Relaxed crystal structures

LuMnRh2 (Fm-3m), relaxed in r2SCAN:
{"group": "Fm-3m", "cell": {"a": 6.382}, "sites": [["Lu", "4a", 0, 0, 0], ["Mn", "4b", 0.5, 0.5, 0.5], ["Rh", "8c", 0.25, 0.25, 0.25]]}

LuMnRu2 (Fm-3m), relaxed in r2SCAN:
{"group": "Fm-3m", "cell": {"a": 6.322}, "sites": [["Lu", "4a", 0, 0, 0], ["Mn", "4b", 0.5, 0.5, 0.5], ["Ru", "8c", 0.25, 0.25, 0.25]]}

LuMn3Rh4 (Im-3m), relaxed in r2SCAN:
{"group": "Im-3m", "cell": {"a": 6.226}, "sites": [["Lu", "2a", 0, 0, 0], ["Mn", "6b", 0, 0.5, 0.5], ["Rh", "8c", 0.25, 0.25, 0.25]]}

LuMn5Bi6 (P-31m), relaxed in r2SCAN:
{"group": "P-31m", "cell": {"a": 7.405, "c": 6.497}, "sites": [["Lu", "1a", 0, 0, 0], ["Mn", "1b", 0, 0, 0.5], ["Mn", "2c", "1/3", "2/3", 0], ["Mn", "2d", "1/3", "2/3", 0.5], ["Bi", "6k", 0.3428, 0, 0.2617]]}

LuMn5Bi6 (C2/m), relaxed in r2SCAN:
{"group": "C2/m", "cell": {"a": 14.877, "b": 4.292, "c": 9.792, "beta": 100.93}, "sites": [["Lu", "2a", 0, 0, 0], ["Mn", "4i", 0.3345, 0, 0.6752], ["Mn", "4i", 0.167, 0, 0.8232], ["Mn", "2d", 0, 0.5, 0.5], ["Bi", "4i", 0.2025, 0, 0.1375], ["Bi", "4i", 0.5334, 0, 0.7899], ["Bi", "4i", 0.8575, 0, 0.4829]]}

LuMn5Bi6 (R-3), relaxed in r2SCAN:
{"group": "R-3", "cell": {"a": 7.399, "c": 19.481}, "sites": [["Lu", "3a", 0, 0, 0], ["Mn", "6c", 0, 0, 0.1652], ["Mn", "6c", 0, 0, 0.3345], ["Mn", "3b", 0, 0, 0.5], ["Bi", "18f", 0.348, 0.0029, 0.0871]]}

LuMn5Bi6 (R3m), relaxed in r2SCAN:
{"group": "R3m", "cell": {"a": 12.856, "c": 19.3}, "sites": [["Lu", "9b", 0.1093, 0.8907, 0], ["Mn", "9b", 0.7816, 0.2184, 0.003], ["Mn", "9b", 0.4449, 0.5551, -0.0021], ["Mn", "9b", 0.1134, 0.8866, 0.1705], ["Mn", "9b", 0.7771, 0.2229, 0.1631], ["Mn", "9b", 0.4399, 0.5601, 0.1673], ["Bi", "3a", 0, 0, 0.9019], ["Bi", "3a", 0, 0, 0.2529], ["Bi", "3a", 0, 0, 0.5951], ["Bi", "18c", 0.3401, 0.0079, 0.9127], ["Bi", "9b", 0.8883, 0.1117, 0.0951], ["Bi", "9b", 0.2263, 0.7737, 0.0841], ["Bi", "9b", 0.5527, 0.4473, 0.0807]]}

LuMn5Sb6 (R-3), relaxed in r2SCAN:
{"group": "R-3", "cell": {"a": 7.131, "c": 19.079}, "sites": [["Lu", "3a", 0, 0, 0], ["Mn", "6c", 0, 0, 0.1657], ["Mn", "6c", 0, 0, 0.3339], ["Mn", "3b", 0, 0, 0.5], ["Sb", "18f", 0.3472, 0.0017, 0.088]]}

LuMnCo (Imma), relaxed in r2SCAN:
{"group": "Imma", "cell": {"a": 5.116, "b": 5.429, "c": 6.947}, "sites": [["Lu", "4e", 0, 0.25, 0.1157], ["Mn", "4b", 0, 0, 0.5], ["Co", "4d", 0.25, 0.25, 0.75]]}

LuMn5Bi6 (R-3m), relaxed in r2SCAN:
{"group": "R-3m", "cell": {"a": 4.334, "c": 56.171}, "sites": [["Lu", "3a", 0, 0, 0], ["Mn", "6c", 0, 0, 0.3913], ["Mn", "6c", 0, 0, 0.4463], ["Mn", "3b", 0, 0, 0.5], ["Bi", "6c", 0, 0, 0.6993], ["Bi", "6c", 0, 0, 0.0872], ["Bi", "6c", 0, 0, 0.8059]]}

LuMn5Bi6 (P-3m1), relaxed in r2SCAN:
{"group": "P-3m1", "cell": {"a": 4.292, "c": 21.239}, "sites": [["Lu", "1a", 0, 0, 0], ["Mn", "2d", "1/3", "2/3", 0.2141], ["Mn", "2c", 0, 0, 0.3538], ["Mn", "1b", 0, 0, 0.5], ["Bi", "2d", "1/3", "2/3", 0.0872], ["Bi", "2d", "1/3", "2/3", 0.719], ["Bi", "2d", "1/3", "2/3", 0.4299]]}

LuMn5Bi6 (P-3m1), relaxed in r2SCAN:
{"group": "P-3m1", "cell": {"a": 4.311, "c": 18.896}, "sites": [["Lu", "1a", 0, 0, 0], ["Mn", "2c", 0, 0, 0.177], ["Mn", "2c", 0, 0, 0.3398], ["Mn", "1b", 0, 0, 0.5], ["Bi", "2d", "1/3", "2/3", 0.0988], ["Bi", "2d", "1/3", "2/3", 0.7387], ["Bi", "2d", "1/3", "2/3", 0.419]]}
